Relaxed structures: SrPt2B

In SrPt2B, one B atom in 9 was replaced by C, Al or Ga. All runs used one cell of 36 atoms, in which the atoms and the lattice relaxed.

SrPt2B (P3212), relaxed in r2SCAN:
{"group": "P3_212", "cell": {"a": 5.662, "c": 7.536}, "sites": [["B", "3a", 0.0002, 0.5001, 0], ["Pt", "3b", 0.1478, 0.2956, "5/6"], ["Pt", "3b", 0.2958, 0.1479, 0.5], ["Sr", "3b", 0.5, 0, "5/6"]]}

SrPt2B (P3212), relaxed in PBEsol:
{"group": "P3_212", "cell": {"a": 5.617, "c": 7.454}, "sites": [["B", "3b", 0.3335, 0.1667, 0.5], ["Pt", "3a", 0.0424, 0.5212, 0], ["Pt", "3a", 0.1878, 0.3755, "1/3"], ["Sr", "3a", 0.3334, 0.1667, 0]]}

SrPt2B (P3212), relaxed in HSE06:
{"group": "P3_212", "cell": {"a": 5.646, "c": 7.546}, "sites": [["B", "3b", 0.0003, 0.5002, 0.5], ["Pt", "3a", 0.1482, 0.2965, "1/3"], ["Pt", "3a", 0.2968, 0.1484, 0], ["Sr", "3a", 0.5, 0, "1/3"]]}

C substituting for B in SrPt2B (P3212), 1 in 9, relaxed in r2SCAN:
36
Lattice="5.6234 0 7.5748 -2.809 4.8971 7.5728 -2.809 -4.8971 7.5728" pbc="T T T"
Sr -1.413 2.455 5.037
Pt -1.224 -0.699 5.058
Pt 1.347 0.737 5.065
B -1.406 -2.445 6.289
Pt -0.003 1.427 7.543
Pt -2.809 -3.423 7.573
Pt -0.005 -1.464 7.573
Sr -2.809 -0.002 7.573
Sr 2.806 0.002 7.631
Pt -2.809 3.491 7.573
B 1.398 -2.446 8.843
B -1.398 2.445 8.806
Sr -1.406 -2.461 10.103
Pt 1.246 -0.724 10.122
Pt -1.244 0.727 10.08
Pt 4.394 0.712 10.104
Sr 1.401 2.453 10.101
Pt -1.458 4.145 10.062
B -2.814 0.004 11.347
B 2.82 0.004 11.373
C 0.003 4.887 11.36
Sr 1.411 -2.461 12.617
Pt -1.241 -0.724 12.599
Pt -4.389 0.712 12.616
Pt 1.249 0.727 12.64
Sr -1.396 2.453 12.619
Pt 1.463 4.145 12.658
B -1.393 -2.446 13.878
B 1.403 2.445 13.915
Pt 0.01 -1.464 15.148
Sr -2.801 0.002 15.09
Pt 0.008 1.427 15.178
B 1.411 -2.445 16.431
Pt 1.23 -0.699 17.662
Pt -1.341 0.737 17.655
Sr 1.419 2.455 17.683

C substituting for B in SrPt2B (P3212), 1 in 9, relaxed in PBEsol:
36
Lattice="5.5754 0 7.4843 -2.7881 4.8607 7.4846 -2.7881 -4.8607 7.4846" pbc="T T T"
Pt -1.188 -0.679 5
Pt 1.309 0.712 4.995
Sr -1.403 2.437 4.975
B -1.395 -2.427 6.209
Pt -2.788 -3.417 7.485
Pt -0.006 -1.431 7.485
Sr -2.788 -0.003 7.485
Sr 2.783 0.002 7.539
Pt -0.006 1.395 7.454
Pt -2.788 3.484 7.485
B 1.387 -2.433 8.741
B -1.389 2.43 8.705
Sr -1.393 -2.437 9.985
Pt 1.217 -0.709 9.999
Pt -1.223 0.713 9.967
Pt 4.39 0.691 9.983
Sr 1.384 2.431 9.979
Pt -1.474 4.134 9.955
B -2.801 0.005 11.219
B 2.8 0.005 11.235
C 0 4.85 11.227
Sr 1.393 -2.437 12.469
Pt -1.217 -0.709 12.455
Pt -4.391 0.691 12.471
Pt 1.222 0.713 12.486
Sr -1.385 2.431 12.475
Pt 1.473 4.134 12.499
B -1.388 -2.433 13.713
B 1.389 2.43 13.749
Sr -2.784 0.002 14.915
Pt 0.005 -1.431 14.969
Pt 0.005 1.395 15
B 1.395 -2.427 16.244
Pt 1.187 -0.679 17.454
Pt -1.31 0.712 17.459
Sr 1.402 2.437 17.479

C substituting for B in SrPt2B (P3212), 1 in 9, relaxed in HSE06:
36
Lattice="5.6074 0 7.5713 -2.8047 4.8863 7.5721 -2.8047 -4.8863 7.5721" pbc="T T T"
Sr -1.414 2.452 5.037
Pt -1.224 -0.695 5.061
Pt 1.349 0.735 5.064
B -1.405 -2.439 6.291
Pt -0.008 1.422 7.542
Pt -2.805 -3.408 7.572
Pt -0.008 -1.469 7.574
Sr -2.805 0.001 7.572
Sr 2.795 -0.001 7.631
Pt -2.805 3.486 7.572
B 1.39 -2.447 8.844
B -1.393 2.445 8.808
Sr -1.408 -2.454 10.103
Pt 1.247 -0.724 10.121
Pt -1.244 0.727 10.078
Pt 4.378 0.712 10.102
Sr 1.398 2.448 10.099
Pt -1.448 4.136 10.056
B -2.812 0.003 11.344
B 2.81 0.003 11.371
C -0.001 4.878 11.358
Sr 1.406 -2.454 12.613
Pt -1.249 -0.724 12.595
Pt -4.38 0.712 12.614
Pt 1.242 0.727 12.638
Sr -1.4 2.448 12.617
Pt 1.446 4.136 12.66
B -1.392 -2.447 13.871
B 1.391 2.445 13.908
Pt 0.006 -1.469 15.141
Sr -2.797 -0.001 15.084
Pt 0.006 1.422 15.173
B 1.403 -2.439 16.425
Pt 1.222 -0.695 17.654
Pt -1.351 0.735 17.652
Sr 1.412 2.452 17.679

Al substituting for B in SrPt2B (P3212), 1 in 9, relaxed in r2SCAN:
36
Lattice="5.8134 0 7.4835 -2.9017 4.9243 7.4796 -2.9017 -4.9243 7.4796" pbc="T T T"
Pt -1.35 -0.764 4.985
Sr -1.423 2.458 5.01
Pt 1.045 0.746 5.08
B -1.45 -2.463 6.298
Sr 2.918 -0.008 7.398
Pt -2.902 -3.511 7.48
Pt 0.013 -1.437 7.485
Sr -2.902 0.022 7.48
Pt -2.902 3.418 7.48
Pt -0.016 1.485 7.559
B 1.474 -2.448 8.67
B -1.466 2.459 8.773
Sr -1.511 -2.409 9.948
Pt -1.892 4.205 9.934
Pt 1.306 -0.74 9.951
Pt -1.256 0.717 9.996
Pt 4.439 0.759 9.966
Sr 1.549 2.41 9.967
Al 0.005 -4.917 11.221
B -2.88 -0.013 11.218
B 2.89 -0.013 11.224
Pt 1.266 0.717 12.446
Sr 1.521 -2.409 12.494
Pt -1.296 -0.74 12.492
Pt -4.429 0.759 12.477
Sr -1.539 2.41 12.475
Pt 1.902 4.205 12.509
B 1.476 2.459 13.67
B -1.463 -2.448 13.772
Pt 0.026 1.485 14.884
Pt -0.003 -1.437 14.958
Sr -2.908 -0.008 15.044
B 1.46 -2.463 16.144
Pt -1.035 0.746 17.362
Sr 1.434 2.458 17.432
Pt 1.36 -0.764 17.458

Al substituting for B in SrPt2B (P3212), 1 in 9, relaxed in PBEsol:
36
Lattice="5.7887 0 7.3788 -2.8899 4.883 7.3754 -2.8899 -4.883 7.3754" pbc="T T T"
Pt -1.338 -0.758 4.918
Sr -1.414 2.441 4.948
Pt 1.008 0.72 5.005
B -1.445 -2.445 6.228
Sr 2.902 -0.01 7.286
Pt -2.89 -3.522 7.375
Pt 0.014 -1.394 7.384
Sr -2.89 0.026 7.375
Pt -2.89 3.413 7.375
Pt -0.013 1.451 7.457
B 1.469 -2.427 8.551
B -1.462 2.441 8.66
Sr -1.516 -2.392 9.808
Pt 1.271 -0.719 9.815
Pt 4.415 0.75 9.829
Sr 1.554 2.391 9.831
Pt -1.918 4.191 9.805
Pt -1.21 0.696 9.858
Al 0.004 -4.875 11.065
B -2.858 -0.014 11.052
B 2.867 -0.014 11.078
Sr 1.525 -2.392 12.322
Pt -1.262 -0.719 12.315
Pt 1.219 0.696 12.272
Pt -4.406 0.75 12.3
Sr -1.545 2.391 12.299
Pt 1.927 4.191 12.325
B 1.471 2.441 13.47
B -1.46 -2.427 13.579
Pt -0.005 -1.394 14.746
Pt 0.022 1.451 14.672
Sr -2.894 -0.01 14.843
B 1.454 -2.445 15.902
Pt -0.999 0.72 17.125
Pt 1.347 -0.758 17.211
Sr 1.423 2.441 17.181

Al substituting for B in SrPt2B (P3212), 1 in 9, relaxed in HSE06:
36
Lattice="5.8092 0 7.469 -2.9005 4.9135 7.4658 -2.9005 -4.9135 7.4658" pbc="T T T"
Pt -1.353 -0.767 4.976
Sr -1.421 2.455 5.006
Pt 1.036 0.742 5.064
B -1.45 -2.458 6.29
Sr 2.914 -0.006 7.381
Pt -2.9 -3.505 7.466
Pt 0.016 -1.435 7.472
Sr -2.9 0.018 7.466
Pt -0.016 1.482 7.542
Pt -2.9 3.417 7.466
B 1.471 -2.443 8.657
B -1.462 2.454 8.753
Sr -1.511 -2.404 9.929
Pt 1.307 -0.738 9.935
Pt 4.431 0.762 9.949
Sr 1.549 2.404 9.949
Pt -1.898 4.196 9.916
Pt -1.257 0.717 9.974
Al 0.004 -4.906 11.2
B -2.881 -0.016 11.195
B 2.889 -0.016 11.205
Pt 1.265 0.717 12.426
Sr 1.52 -2.404 12.472
Pt -1.299 -0.738 12.465
Pt -4.423 0.762 12.451
Sr -1.541 2.404 12.451
Pt 1.906 4.196 12.485
B 1.47 2.454 13.648
B -1.463 -2.443 13.744
Pt -0.008 -1.435 14.929
Pt 0.024 1.482 14.858
Sr -2.905 -0.006 15.019
B 1.458 -2.458 16.111
Pt -1.028 0.742 17.337
Pt 1.362 -0.767 17.425
Sr 1.429 2.455 17.394

Ga substituting for B in SrPt2B (P3212), 1 in 9, relaxed in r2SCAN:
36
Lattice="5.8144 0 7.4968 -2.9015 4.9202 7.4925 -2.9015 -4.9202 7.4925" pbc="T T T"
Pt -1.353 -0.761 4.994
Sr -1.421 2.453 5.015
Pt 1.039 0.757 5.127
B -1.45 -2.459 6.302
Sr 2.922 -0.006 7.418
Pt -2.902 -3.497 7.492
Pt 0.013 -1.437 7.493
Sr -2.902 0.015 7.492
Pt -2.902 3.413 7.492
Pt -0.022 1.481 7.584
B 1.476 -2.441 8.674
B -1.469 2.449 8.789
Pt -1.903 4.191 9.922
Sr -1.499 -2.422 9.977
Pt 1.308 -0.734 9.963
Pt -1.253 0.709 10.017
Pt 4.438 0.757 9.98
Sr 1.539 2.426 9.997
Ga 0.006 -4.911 11.241
B -2.879 -0.014 11.239
B 2.89 -0.014 11.242
Sr 1.51 -2.422 12.505
Pt -1.297 -0.734 12.518
Pt 1.264 0.709 12.465
Pt -4.427 0.757 12.502
Sr -1.528 2.426 12.485
Pt 1.915 4.191 12.56
B 1.481 2.449 13.692
B -1.465 -2.441 13.808
Pt 0.033 1.481 14.898
Pt -0.002 -1.437 14.988
Sr -2.911 -0.006 15.064
B 1.462 -2.459 16.18
Pt -1.028 0.757 17.355
Pt 1.364 -0.761 17.488
Sr 1.432 2.453 17.467

Ga substituting for B in SrPt2B (P3212), 1 in 9, relaxed in PBEsol:
36
Lattice="5.7946 0 7.3833 -2.8921 4.8793 7.3794 -2.8921 -4.8793 7.3794" pbc="T T T"
Pt -1.341 -0.756 4.922
Sr -1.413 2.437 4.948
Pt 1 0.726 5.036
B -1.446 -2.442 6.228
Sr 2.908 -0.008 7.292
Pt -2.892 -3.512 7.379
Pt 0.015 -1.395 7.386
Sr -2.892 0.02 7.379
Pt -2.892 3.412 7.379
Pt -0.02 1.447 7.471
B 1.475 -2.422 8.547
B -1.469 2.435 8.666
Sr -1.506 -2.403 9.824
Pt 1.275 -0.713 9.816
Pt 4.416 0.748 9.832
Sr 1.547 2.405 9.846
Pt -1.932 4.182 9.791
Pt -1.208 0.69 9.866
Ga 0.005 -4.868 11.071
B -2.859 -0.014 11.059
B 2.869 -0.014 11.084
Sr 1.517 -2.403 12.319
Pt -1.264 -0.713 12.326
Pt -4.406 0.748 12.31
Pt 1.218 0.69 12.277
Sr -1.536 2.405 12.296
Pt 1.943 4.182 12.351
B 1.479 2.435 13.476
B -1.464 -2.422 13.595
Pt 0.03 1.447 14.671
Pt -0.005 -1.395 14.756
Sr -2.897 -0.008 14.85
B 1.456 -2.442 15.914
Pt -0.99 0.726 17.106
Pt 1.352 -0.756 17.22
Sr 1.423 2.437 17.195

Ga substituting for B in SrPt2B (P3212), 1 in 9, relaxed in HSE06:
36
Lattice="5.8162 0 7.4775 -2.9026 4.9109 7.4733 -2.9026 -4.9109 7.4733" pbc="T T T"
Pt -1.357 -0.764 4.981
Sr -1.419 2.452 5.008
Pt 1.028 0.753 5.108
B -1.45 -2.454 6.293
Sr 2.921 -0.004 7.393
Pt -2.903 -3.494 7.473
Pt 0.018 -1.436 7.477
Sr -2.903 0.013 7.473
Pt -2.903 3.413 7.473
Pt -0.024 1.478 7.564
B 1.475 -2.439 8.655
B -1.467 2.448 8.767
Sr -1.504 -2.415 9.948
Pt 1.311 -0.731 9.942
Pt -1.914 4.183 9.899
Pt -1.254 0.708 9.988
Pt 4.433 0.76 9.956
Sr 1.546 2.418 9.971
Ga 0.006 -4.9 11.212
B -2.883 -0.017 11.208
B 2.894 -0.017 11.216
Pt 1.265 0.708 12.436
Sr 1.515 -2.415 12.476
Pt -1.3 -0.731 12.482
Pt -4.422 0.76 12.468
Sr -1.535 2.418 12.454
Pt 1.925 4.183 12.525
B 1.478 2.448 13.657
B -1.464 -2.439 13.769
Pt -0.007 -1.436 14.947
Pt 0.035 1.478 14.86
Sr -2.91 -0.004 15.031
B 1.461 -2.454 16.131
Pt -1.017 0.753 17.317
Pt 1.368 -0.764 17.443
Sr 1.43 2.452 17.416
